Relaxed structures from a DFT study of an O vacancy holding one H in amorphous InGaZnO4

They can include metastable forms and reference structures, such as a clean host or a free molecule. Learned potentials proposed many of the starting structures, and made any amorphous part.

A periodic cell (Ga24HIn24O95Zn24, charge -1), relaxed in HSE06:
168
Lattice="12.9591 0 0 0 12.9591 0 0 0 12.9591" pbc="T T T"
Zn 1.18 10.11 0.142
O 7.534 0.418 0.153
O 3.329 5.593 0.243
O 10.371 0.616 0.289
In 5.314 6.161 0.331
Zn 11.306 9.783 0.478
In 10.189 2.636 0.652
Zn 8.763 8.309 0.797
In 12.059 6.93 0.881
O 0.408 0.93 1.124
Zn 11.82 12.704 1.129
O 7.7 6.786 1.211
O 2.733 9.701 1.195
O 9.509 4.445 1.318
O 12.655 10.944 1.272
O 6.66 2.575 1.5
O 10.499 8.32 1.514
In 2.535 4.242 1.624
In 4.322 11.021 1.579
O 3.488 12.904 1.638
O 6.024 9.589 1.68
O 8.895 11.385 1.697
Ga 7.076 0.838 1.894
O 4.021 2.899 2.051
Zn 1.633 12.668 2.086
O 5.576 5.38 2.219
O 0.824 6.97 2.171
Ga 7.289 10.806 2.316
O 0.626 3.956 2.412
O 6.148 12.287 2.434
Ga 5.632 3.585 2.643
In 2.264 8.332 2.625
O 10.947 2.532 2.663
Ga 3.684 1.316 2.857
O 11.462 5.998 2.891
Ga 7.672 6.324 2.999
O 8.449 0.945 3.12
In 12.896 2.048 3.056
O 4.128 7.679 3.056
O 11.658 12.521 3.14
Ga 0.322 5.565 3.248
Ga 12.562 10.903 3.205
Zn 9.783 12.435 3.219
In 10.179 4.344 3.348
O 1.388 11.257 3.353
O 1.93 1.29 3.475
O 2.865 5.2 3.533
Zn 10.625 7.847 3.596
O 8.157 4.673 3.71
Ga 4.587 6.005 3.832
O 4.212 10.707 3.799
In 5.484 9.009 3.901
O 11.889 9.379 3.94
O 7.345 10.015 3.94
O 5.057 1.292 4.103
O 6.325 6.972 4.121
O 8.797 7.388 4.124
O 5.385 4.107 4.442
Zn 5.147 12.316 4.438
O 1.95 8.895 4.603
Ga 2.429 10.807 4.887
In 8.035 1.033 5.078
O 12.933 1.716 5.128
O 0.514 5.442 5.053
O 9.404 12.039 5.169
Zn 7.157 4.483 5.319
Ga 1.755 1.148 5.427
O 10.886 4.11 5.418
O 3.034 12.601 5.386
Zn 8.092 10.647 5.544
In 2.419 4.734 5.57
O 11.279 7.217 5.618
Ga 7.477 7.669 5.554
O 4.031 6.263 5.715
In 12.874 8.945 5.748
O 6.73 12.435 5.732
O 2.788 2.685 5.824
In 4.876 2.532 5.913
O 0.639 10.924 5.936
O 7.064 2.619 6.04
Ga 11.9 5.515 6.023
O 5.981 8.787 6.032
Zn 11.477 2.359 6.209
In 3.068 8.081 6.291
O 9.567 1.455 6.536
O 8.662 8.925 6.503
O 7.115 6.037 6.559
O 3.358 10.148 6.557
Ga 10.252 8.008 6.939
Ga 9.924 12.565 6.856
O 1.149 7.827 6.958
O 1.383 0.386 7.266
O 11.412 9.374 7.293
Ga 0.152 11.903 7.349
O 4.758 0.994 7.44
Ga 5.36 6.026 7.399
In 3.37 12.128 7.427
O 4.838 4.205 7.514
Ga 6.314 12.783 7.5
O 2.023 4.937 7.629
O 11.534 12.781 7.615
Zn 8.129 2.395 7.707
O 12.3 5.54 7.817
O 4.297 7.466 8.024
In 5.328 9.385 8.032
O 8.728 11.707 7.979
O 12.438 2.493 8.094
O 5.3 11.437 8.1
O 9.679 6.863 8.238
Zn 8.155 5.688 8.375
Zn 8.563 9.768 8.389
Zn 1.387 1.765 8.649
Ga 3.344 4.223 8.629
In 1.047 6.666 8.632
O 7.144 0.964 8.653
O 8.494 3.842 8.824
Ga 12.327 4.107 8.914
O 6.344 6.02 9.117
O 0.102 11.087 9.063
Zn 11.63 1.025 9.205
O 7.011 9.072 9.223
Zn 11.876 9.546 9.167
O 3.007 2.547 9.289
O 2.704 12.328 9.371
In 4.886 1.551 9.539
Zn 8.559 0.003 9.598
O 9.891 1.429 9.82
O 4.037 9.489 9.774
O 12.33 7.774 9.928
O 9.913 9.328 9.854
O 10.902 4.431 10.106
Ga 9.466 3.19 10.226
O 3.761 5.26 10.184
In 10.377 7.069 10.223
In 3.512 7.549 10.194
Ga 1.101 12.058 10.242
O 0.328 0.818 10.421
O 0.534 4.115 10.357
Zn 5.859 4.693 10.412
Zn 6.919 7.534 10.382
O 5.871 2.829 10.75
In 3.826 11.229 10.825
O 5.022 12.923 10.754
O 8.522 6.573 10.937
O 8.192 11.834 11.135
Ga 9.013 10.145 11.216
Zn 0.739 7.647 11.393
In 2.22 4.82 11.56
Ga 12.071 4.741 11.651
O 5.335 7.596 11.736
H 2.364 8.11 11.704
O 1.826 11.294 11.714
O 8.815 3.253 11.942
Zn 6.368 12.393 11.924
In 0.578 1.93 12.245
O 6.574 4.887 12.292
O 0.478 5.868 12.336
O 10.835 6.102 12.261
O 7.919 9.179 12.311
O 10.284 10.915 12.315
Zn 6.817 2.871 12.447
O 11.877 3.119 12.486
O 5.095 10.944 12.512
Zn 5.973 9.223 12.638
O 2.111 3.136 12.723
In 8.645 5.397 12.672
O 12.802 8.661 12.787
Ga 9.105 12.294 12.939

A periodic cell (Ga24HIn24O95Zn24, charge +1), relaxed in r2SCAN:
168
Lattice="12.9591 0 0 0 12.9591 0 0 0 12.9591" pbc="T T T"
O 7.613 0.426 0.159
O 10.469 0.607 0.206
Zn 1.208 10.149 0.181
O 3.34 5.649 0.263
In 5.333 6.232 0.37
Zn 11.362 9.756 0.401
In 10.243 2.644 0.557
Zn 8.807 8.303 0.792
In 12.103 6.937 0.874
O 2.802 9.682 1.138
O 0.44 0.895 1.181
O 9.609 4.498 1.234
O 7.67 6.818 1.188
Zn 11.835 12.677 1.153
O 12.655 10.906 1.283
O 6.665 2.573 1.495
O 10.551 8.325 1.478
In 2.546 4.269 1.636
In 4.367 11.035 1.594
O 3.486 12.903 1.641
O 6.058 9.591 1.664
O 8.961 11.376 1.689
Ga 7.109 0.838 1.891
O 4.025 2.913 2.066
O 5.59 5.386 2.238
O 0.843 7.024 2.194
Zn 1.65 12.618 2.152
Ga 7.346 10.802 2.31
O 0.639 3.969 2.432
O 6.177 12.276 2.435
O 10.955 2.505 2.579
Ga 5.654 3.586 2.658
In 2.269 8.41 2.666
Ga 3.69 1.32 2.86
O 11.478 6.001 2.902
Ga 7.648 6.304 2.975
O 4.13 7.679 3.042
O 8.485 0.937 3.116
In 12.896 2.046 3.069
Ga 12.562 10.86 3.217
Zn 9.824 12.44 3.226
O 11.705 12.51 3.168
In 10.16 4.321 3.27
Ga 0.351 5.597 3.254
O 1.425 11.127 3.337
O 1.937 1.263 3.51
O 8.112 4.62 3.639
O 2.862 5.228 3.567
Zn 10.634 7.83 3.586
O 4.206 10.69 3.834
Ga 4.593 6.013 3.853
In 5.504 9 3.881
O 7.382 9.99 3.93
O 11.899 9.34 3.954
O 5.061 1.288 4.116
O 6.328 6.967 4.126
O 8.814 7.334 4.111
O 5.373 4.123 4.46
Zn 5.136 12.313 4.454
O 1.958 8.845 4.71
Ga 2.436 10.787 4.937
In 8.034 1.009 5.076
O 0.512 5.507 5.077
O 12.922 1.727 5.152
O 9.413 12.038 5.174
O 10.831 4.043 5.325
Zn 7.178 4.477 5.307
Ga 1.744 1.147 5.449
O 3.04 12.58 5.4
Ga 7.492 7.642 5.545
Zn 8.096 10.647 5.538
In 2.409 4.741 5.585
O 11.276 7.229 5.609
O 6.719 12.391 5.746
O 4.053 6.28 5.779
In 12.881 8.907 5.78
In 4.874 2.544 5.917
O 2.754 2.695 5.902
Ga 11.802 5.474 5.892
O 0.66 10.902 5.94
O 7.073 2.615 6.03
O 5.978 8.76 6.017
Zn 11.422 2.312 6.18
In 3.035 8.047 6.398
O 8.639 8.926 6.503
O 9.583 1.438 6.56
O 7.109 6.02 6.557
O 3.401 10.13 6.692
Ga 10.232 8.016 6.927
Ga 9.923 12.537 6.877
O 1.147 7.966 7.23
O 1.375 0.358 7.273
O 11.398 9.384 7.289
O 4.768 0.995 7.44
Ga 5.334 6.037 7.409
Ga 0.151 11.863 7.364
O 4.817 4.196 7.522
In 3.385 12.19 7.458
Ga 6.345 12.759 7.524
Zn 8.127 2.394 7.692
O 2.066 5.12 7.663
O 12.123 5.425 7.689
O 11.521 12.705 7.688
In 5.338 9.433 7.926
O 8.669 11.702 7.975
O 12.439 2.435 8.116
O 9.653 6.868 8.221
O 4.273 7.519 8.157
O 5.301 11.47 8.225
Zn 8.136 5.685 8.367
Zn 8.528 9.763 8.392
Zn 1.375 1.735 8.642
Ga 3.321 4.22 8.629
In 0.742 6.505 8.586
O 7.133 0.984 8.672
O 8.458 3.844 8.812
Ga 12.167 4.049 8.864
O 6.318 6.045 9.103
Zn 11.897 9.516 9.148
O 0.174 11.011 9.074
Zn 11.598 0.993 9.243
O 6.942 9.12 9.237
H 2.976 9.8 9.245
O 2.958 2.556 9.294
O 2.688 12.361 9.414
In 4.933 1.622 9.511
Zn 8.541 -0.001 9.606
O 9.859 1.417 9.822
O 12.376 7.683 9.849
O 9.931 9.295 9.833
O 3.766 9.649 9.79
O 10.845 4.388 10.113
O 0.503 4.713 10.081
Ga 9.392 3.167 10.227
O 3.754 5.227 10.175
In 10.338 7.076 10.204
In 3.537 7.491 10.318
Zn 6.909 7.553 10.349
Ga 1.062 12.073 10.265
O 0.304 0.833 10.423
Zn 5.87 4.732 10.412
O 5.92 2.881 10.739
O 5.032 0.132 10.872
O 8.468 6.537 10.876
In 3.8 11.463 10.982
O 8.203 11.817 11.129
Ga 9.033 10.133 11.202
Zn 0.822 7.603 11.331
Ga 12.071 4.827 11.599
In 2.237 4.861 11.588
O 5.287 7.667 11.691
O 1.797 11.411 11.793
Zn 6.433 12.445 11.92
O 8.779 3.246 11.952
O 10.844 6.185 12.181
In 0.6 1.854 12.31
O 11.946 3.147 12.348
O 6.542 4.923 12.301
O 7.948 9.128 12.279
O 10.328 10.9 12.272
O 0.489 5.862 12.415
Zn 6.779 2.895 12.47
O 5.151 10.974 12.498
In 8.621 5.414 12.642
Zn 6.027 9.252 12.638
O 2.101 3.152 12.692
O 12.925 8.659 12.687
Ga 9.17 12.293 12.929

A periodic cell (Ga24HIn24O95Zn24, charge +1), relaxed in HSE06:
168
Lattice="12.9591 0 0 0 12.9591 0 0 0 12.9591" pbc="T T T"
O 7.588 0.432 0.163
O 10.448 0.615 0.232
Zn 1.212 10.146 0.187
O 3.341 5.641 0.255
In 5.329 6.199 0.345
Zn 11.373 9.768 0.405
In 10.267 2.65 0.546
Zn 8.811 8.292 0.783
In 12.114 6.948 0.861
O 0.433 0.911 1.184
O 9.609 4.481 1.22
O 7.692 6.8 1.19
O 2.784 9.685 1.18
Zn 11.829 12.691 1.173
O 12.664 10.914 1.287
O 6.654 2.576 1.504
O 10.563 8.321 1.46
In 2.558 4.275 1.63
In 4.348 11.031 1.606
O 6.035 9.608 1.675
O 8.923 11.39 1.692
O 3.478 12.895 1.658
Ga 7.109 0.847 1.898
O 4.015 2.909 2.056
O 5.568 5.393 2.223
O 0.84 7.031 2.196
Zn 1.64 12.633 2.172
Ga 7.315 10.819 2.315
O 0.663 3.978 2.422
O 6.163 12.296 2.439
O 10.987 2.527 2.561
Ga 5.634 3.597 2.643
In 2.271 8.395 2.684
Ga 3.686 1.321 2.859
O 11.482 5.996 2.884
Ga 7.668 6.326 2.98
O 8.47 0.942 3.137
In 12.916 2.078 3.07
O 4.123 7.694 3.084
Ga 0.35 5.599 3.24
Ga 12.556 10.857 3.216
Zn 9.797 12.426 3.236
O 11.675 12.483 3.168
In 10.172 4.321 3.252
O 1.404 11.156 3.367
O 1.938 1.277 3.512
O 8.148 4.656 3.645
O 2.876 5.224 3.564
Zn 10.646 7.829 3.583
O 4.204 10.694 3.841
Ga 4.598 6.02 3.851
In 5.499 9.009 3.896
O 7.356 10.012 3.933
O 11.908 9.339 3.967
O 5.035 1.292 4.127
O 6.333 6.969 4.117
O 8.81 7.374 4.106
O 5.38 4.121 4.446
Zn 5.147 12.317 4.448
O 1.954 8.852 4.711
Ga 2.43 10.788 4.94
In 8.031 1.008 5.088
O 12.931 1.728 5.139
O 0.517 5.488 5.058
O 9.406 12.03 5.185
O 10.849 4.04 5.303
Zn 7.178 4.473 5.287
Ga 1.751 1.155 5.45
O 3.026 12.577 5.415
Ga 7.492 7.642 5.542
Zn 8.116 10.624 5.535
In 2.416 4.75 5.577
O 11.277 7.213 5.61
O 4.046 6.29 5.777
In 12.881 8.916 5.789
O 6.719 12.415 5.752
In 4.873 2.548 5.912
O 2.762 2.71 5.886
Ga 11.815 5.465 5.88
O 7.065 2.613 6.026
O 5.992 8.762 6.014
O 0.673 10.887 5.979
Zn 11.425 2.307 6.167
In 3.032 8.049 6.394
O 7.108 6.021 6.55
O 8.649 8.908 6.511
O 9.575 1.432 6.551
O 3.404 10.115 6.692
Ga 10.239 7.994 6.929
Ga 9.922 12.537 6.879
O 1.148 7.942 7.208
O 1.379 0.365 7.276
O 11.402 9.355 7.294
Ga 5.34 6.039 7.407
Ga 0.155 11.878 7.371
O 4.754 1.007 7.452
O 4.81 4.209 7.512
In 3.379 12.178 7.455
Ga 6.314 12.779 7.514
Zn 8.117 2.385 7.694
O 2.065 5.119 7.654
O 12.13 5.413 7.676
O 11.529 12.73 7.658
In 5.346 9.429 7.914
O 8.712 11.683 7.991
O 12.444 2.441 8.131
O 4.287 7.521 8.148
O 9.658 6.868 8.242
O 5.292 11.462 8.183
Zn 8.143 5.671 8.351
Zn 8.537 9.75 8.402
Zn 1.371 1.737 8.648
Ga 3.319 4.224 8.62
In 0.736 6.5 8.568
O 7.135 0.966 8.661
O 8.477 3.834 8.807
Ga 12.172 4.055 8.866
O 6.332 6.033 9.101
O 0.135 11.041 9.087
Zn 11.603 0.99 9.24
O 6.936 9.11 9.223
Zn 11.891 9.516 9.15
H 3.002 9.794 9.243
O 2.963 2.559 9.28
O 2.68 12.321 9.402
In 4.91 1.613 9.522
Zn 8.545 12.944 9.598
O 9.864 1.408 9.824
O 12.376 7.673 9.837
O 3.78 9.641 9.796
O 9.927 9.294 9.864
O 10.858 4.367 10.117
O 0.504 4.731 10.075
Ga 9.405 3.156 10.222
O 3.748 5.218 10.171
In 10.336 7.091 10.218
In 3.548 7.483 10.303
Zn 6.913 7.546 10.346
Ga 1.062 12.07 10.27
O 0.318 0.831 10.445
Zn 5.868 4.713 10.404
O 5.909 2.862 10.733
O 5.023 0.104 10.847
O 8.482 6.561 10.916
In 3.792 11.447 10.98
O 8.2 11.822 11.143
Ga 9.032 10.143 11.226
Zn 0.81 7.598 11.325
Ga 12.079 4.83 11.595
In 2.235 4.871 11.585
O 5.285 7.653 11.702
O 1.804 11.391 11.782
O 8.791 3.244 11.943
Zn 6.416 12.433 11.925
O 10.865 6.188 12.172
In 0.608 1.863 12.32
O 11.962 3.15 12.346
O 6.55 4.911 12.292
O 7.941 9.148 12.295
O 10.316 10.912 12.296
O 0.495 5.861 12.413
Zn 6.795 2.88 12.462
O 5.125 10.971 12.507
In 8.62 5.399 12.643
Zn 6.017 9.253 12.648
O 2.099 3.164 12.675
O 12.926 8.661 12.681
Ga 9.152 12.306 12.939

A periodic cell (Ga24HIn24O95Zn24, charge +1), relaxed in r2SCAN:
168
Lattice="12.9591 0 0 0 12.9591 0 0 0 12.9591" pbc="T T T"
Zn 1.22 10.146 0.132
O 7.608 0.449 0.158
O 10.463 0.603 0.196
O 3.271 5.729 0.347
In 5.499 6.331 0.434
Zn 11.363 9.746 0.402
In 10.254 2.639 0.549
H 2.699 6.465 0.627
Zn 8.8 8.311 0.775
In 12.114 6.931 0.876
O 2.807 9.654 1.101
Zn 11.842 12.659 1.102
O 0.446 0.892 1.152
O 9.666 4.521 1.217
O 7.665 6.809 1.215
O 12.67 10.905 1.265
O 6.686 2.59 1.506
O 10.539 8.311 1.474
In 4.367 11.024 1.572
O 3.484 12.889 1.645
In 2.494 4.106 1.677
O 6.07 9.575 1.672
O 8.944 11.387 1.704
Ga 7.111 0.844 1.895
O 4.043 2.848 2.03
O 0.955 6.987 2.103
Zn 1.649 12.611 2.13
O 5.474 5.367 2.218
Ga 7.334 10.798 2.333
O 0.576 3.941 2.427
O 6.177 12.285 2.442
O 10.928 2.491 2.575
Ga 5.641 3.579 2.653
In 2.225 8.518 2.706
Ga 3.697 1.276 2.883
O 11.539 6.033 2.893
Ga 7.707 6.359 3.024
O 4.081 7.692 3.038
O 8.491 0.954 3.111
In 12.853 1.993 3.075
O 11.724 12.536 3.137
Ga 0.432 5.609 3.236
Ga 12.569 10.878 3.208
Zn 9.833 12.462 3.217
In 10.201 4.339 3.256
O 1.444 11.094 3.302
O 1.924 1.275 3.488
O 2.81 5.18 3.529
O 8.147 4.662 3.64
Zn 10.646 7.846 3.583
Ga 4.543 6.021 3.83
O 4.196 10.697 3.808
In 5.47 9.001 3.908
O 11.917 9.344 3.922
O 7.335 10.014 3.971
O 5.072 1.29 4.123
O 6.317 6.973 4.111
O 8.818 7.397 4.139
O 5.363 4.128 4.443
Zn 5.162 12.301 4.444
O 1.916 8.846 4.725
Ga 2.422 10.811 4.945
In 8.038 1.042 5.068
O 0.527 5.541 5.066
O 12.915 1.716 5.152
O 9.428 12.058 5.162
O 10.86 4.051 5.301
Zn 7.167 4.5 5.289
Ga 1.744 1.158 5.443
O 3.031 12.613 5.377
In 2.405 4.754 5.599
O 11.271 7.241 5.597
Ga 7.447 7.676 5.577
Zn 8.097 10.685 5.552
O 4.009 6.28 5.731
O 6.733 12.428 5.739
In 12.87 8.929 5.78
In 4.871 2.553 5.919
O 2.753 2.709 5.886
Ga 11.815 5.491 5.87
O 0.599 10.95 5.883
O 7.067 2.644 6.023
O 5.91 8.737 6.07
Zn 11.43 2.319 6.193
In 3.047 8.085 6.407
O 8.627 8.944 6.497
O 9.577 1.468 6.553
O 7.094 6.031 6.56
O 3.341 10.177 6.6
Ga 10.217 8.017 6.913
Ga 9.925 12.567 6.867
O 1.138 7.975 7.211
O 1.376 0.374 7.26
O 11.38 9.387 7.284
Ga 0.143 11.893 7.339
O 4.752 1.018 7.445
Ga 5.329 6.049 7.413
In 3.379 12.165 7.445
O 4.804 4.217 7.518
Ga 6.327 12.792 7.513
Zn 8.113 2.415 7.688
O 2.047 5.114 7.678
O 12.114 5.43 7.672
O 11.522 12.747 7.667
O 8.695 11.713 7.97
O 12.439 2.439 8.113
O 4.237 7.471 8.124
In 5.333 9.406 8.069
O 9.647 6.874 8.218
O 5.305 11.466 8.151
Zn 8.123 5.7 8.389
Zn 8.575 9.783 8.382
Zn 1.396 1.723 8.649
Ga 3.328 4.255 8.644
In 0.731 6.521 8.56
O 7.138 0.996 8.663
O 8.443 3.852 8.825
Ga 12.151 4.053 8.845
O 0.163 11.053 9.047
O 6.31 6.056 9.126
Zn 11.92 9.537 9.134
Zn 11.61 0.991 9.25
O 2.939 2.602 9.333
O 7.04 9.097 9.25
O 2.724 12.435 9.397
In 4.888 1.61 9.53
Zn 8.533 0 9.601
O 9.866 1.412 9.827
O 12.379 7.691 9.833
O 9.969 9.31 9.845
O 4.089 9.555 9.84
O 10.841 4.379 10.11
O 0.481 4.712 10.071
Ga 9.392 3.158 10.221
O 3.74 5.269 10.203
In 10.336 7.107 10.198
Ga 1.119 12.061 10.236
In 3.494 7.64 10.297
O 0.331 0.827 10.42
Zn 5.847 4.744 10.436
Zn 6.905 7.562 10.39
O 5.054 0.061 10.801
O 5.863 2.886 10.766
In 3.871 11.326 10.842
O 8.479 6.532 10.887
O 8.205 11.825 11.137
Ga 9.028 10.138 11.193
Zn 0.819 7.63 11.302
In 2.186 4.839 11.503
Ga 12.068 4.831 11.587
O 1.853 11.347 11.732
O 5.314 7.65 11.777
Zn 6.414 12.469 11.936
O 8.783 3.242 11.953
O 10.869 6.196 12.168
In 0.616 1.849 12.288
O 11.97 3.152 12.35
O 6.543 4.917 12.326
O 7.945 9.117 12.261
O 10.312 10.891 12.294
O 0.519 5.86 12.398
Zn 6.777 2.885 12.471
O 5.156 11.012 12.52
In 8.646 5.394 12.629
Zn 6.021 9.303 12.609
O 2.121 3.18 12.684
O 12.916 8.647 12.687
Ga 9.153 12.292 12.929

A periodic cell (Ga24HIn24O95Zn24, charge +1), relaxed in HSE06:
168
Lattice="12.9591 0 0 0 12.9591 0 0 0 12.9591" pbc="T T T"
Zn 1.222 10.145 0.143
O 7.581 0.454 0.161
O 10.443 0.611 0.22
O 3.279 5.73 0.335
In 5.522 6.307 0.418
Zn 11.372 9.756 0.408
In 10.279 2.645 0.539
H 2.718 6.473 0.597
Zn 8.799 8.292 0.765
In 12.122 6.942 0.863
O 2.786 9.657 1.146
Zn 11.838 12.673 1.12
O 0.44 0.906 1.154
O 9.658 4.503 1.205
O 7.671 6.792 1.215
O 12.676 10.912 1.269
O 6.669 2.592 1.514
O 10.546 8.305 1.454
In 4.346 11.02 1.584
In 2.509 4.129 1.669
O 6.048 9.597 1.684
O 8.908 11.405 1.708
O 3.476 12.882 1.66
Ga 7.112 0.854 1.903
O 4.028 2.852 2.022
O 0.945 6.99 2.108
O 5.455 5.373 2.205
Zn 1.639 12.628 2.151
Ga 7.305 10.818 2.34
O 0.603 3.949 2.417
O 6.165 12.308 2.45
O 10.96 2.515 2.557
Ga 5.619 3.588 2.642
In 2.232 8.488 2.722
Ga 3.69 1.283 2.879
O 11.535 6.024 2.872
Ga 7.717 6.377 3.029
O 8.479 0.965 3.131
In 12.873 2.026 3.075
O 4.083 7.707 3.079
O 11.696 12.513 3.134
In 10.206 4.337 3.24
Ga 0.418 5.606 3.224
Ga 12.562 10.876 3.208
Zn 9.809 12.454 3.228
O 1.421 11.127 3.332
O 1.925 1.29 3.49
O 2.826 5.182 3.526
O 8.179 4.695 3.649
Zn 10.652 7.847 3.579
Ga 4.548 6.028 3.833
O 4.195 10.704 3.814
In 5.464 9.014 3.928
O 11.917 9.346 3.937
O 7.311 10.035 3.975
O 5.042 1.298 4.132
O 6.32 6.977 4.107
O 8.81 7.433 4.13
O 5.369 4.128 4.431
Zn 5.172 12.309 4.435
O 1.907 8.852 4.721
Ga 2.412 10.814 4.948
O 0.529 5.518 5.047
In 8.035 1.042 5.08
O 12.924 1.718 5.139
O 9.423 12.049 5.173
O 10.873 4.047 5.281
Zn 7.167 4.497 5.274
Ga 1.751 1.167 5.445
O 3.015 12.613 5.392
Zn 8.118 10.662 5.549
In 2.41 4.764 5.589
O 11.269 7.223 5.596
Ga 7.445 7.677 5.575
O 3.999 6.29 5.73
O 6.734 12.453 5.743
In 12.869 8.937 5.785
In 4.868 2.556 5.915
O 2.759 2.725 5.872
Ga 11.825 5.48 5.859
O 0.602 10.938 5.915
O 7.06 2.643 6.019
O 5.922 8.741 6.071
Zn 11.432 2.313 6.181
In 3.043 8.089 6.403
O 9.571 1.459 6.543
O 8.638 8.923 6.504
O 7.092 6.033 6.555
O 3.328 10.169 6.592
Ga 10.223 7.991 6.915
Ga 9.925 12.565 6.869
O 1.139 7.954 7.188
O 1.377 0.38 7.264
O 11.386 9.354 7.29
Ga 0.146 11.906 7.346
Ga 5.335 6.051 7.417
In 3.372 12.151 7.439
O 4.742 1.03 7.457
O 4.796 4.23 7.509
Ga 6.298 12.809 7.503
O 11.529 12.766 7.645
Zn 8.101 2.405 7.69
O 2.043 5.113 7.668
O 12.119 5.418 7.661
O 8.739 11.691 7.985
O 12.443 2.443 8.127
O 4.249 7.478 8.114
In 5.347 9.403 8.07
O 5.295 11.454 8.1
O 9.652 6.873 8.24
Zn 8.13 5.684 8.374
Zn 8.591 9.766 8.391
In 0.724 6.517 8.538
O 7.147 0.974 8.649
Ga 3.322 4.254 8.631
Zn 1.39 1.726 8.651
O 8.468 3.84 8.818
Ga 12.159 4.058 8.847
O 6.324 6.043 9.127
Zn 11.916 9.538 9.134
O 0.134 11.078 9.06
Zn 11.618 0.986 9.25
O 7.043 9.084 9.239
O 2.942 2.601 9.318
O 2.719 12.398 9.385
In 4.861 1.597 9.543
Zn 8.539 12.944 9.594
O 9.874 1.401 9.831
O 12.381 7.68 9.82
O 4.115 9.547 9.843
O 9.971 9.308 9.878
O 10.857 4.358 10.115
O 0.486 4.727 10.066
Ga 9.408 3.145 10.215
O 3.735 5.255 10.194
In 10.338 7.119 10.211
Ga 1.12 12.059 10.24
In 3.498 7.643 10.279
O 0.346 0.825 10.447
Zn 5.836 4.724 10.43
Zn 6.912 7.553 10.39
O 5.052 0.029 10.771
O 5.851 2.863 10.761
In 3.862 11.307 10.84
O 8.498 6.559 10.932
Ga 9.032 10.149 11.218
O 8.205 11.83 11.151
Zn 0.804 7.626 11.295
In 2.189 4.85 11.495
Ga 12.081 4.832 11.583
O 1.859 11.317 11.715
O 5.322 7.641 11.794
O 8.797 3.237 11.943
Zn 6.397 12.452 11.94
O 10.894 6.196 12.16
In 0.628 1.862 12.3
O 11.988 3.156 12.349
O 6.556 4.901 12.314
O 7.941 9.14 12.279
O 10.303 10.904 12.32
O 0.531 5.862 12.393
Zn 6.79 2.867 12.462
O 5.126 11.008 12.529
In 8.649 5.373 12.624
Zn 6.013 9.306 12.625
O 2.12 3.199 12.674
O 12.918 8.648 12.685
Ga 9.136 12.306 12.94
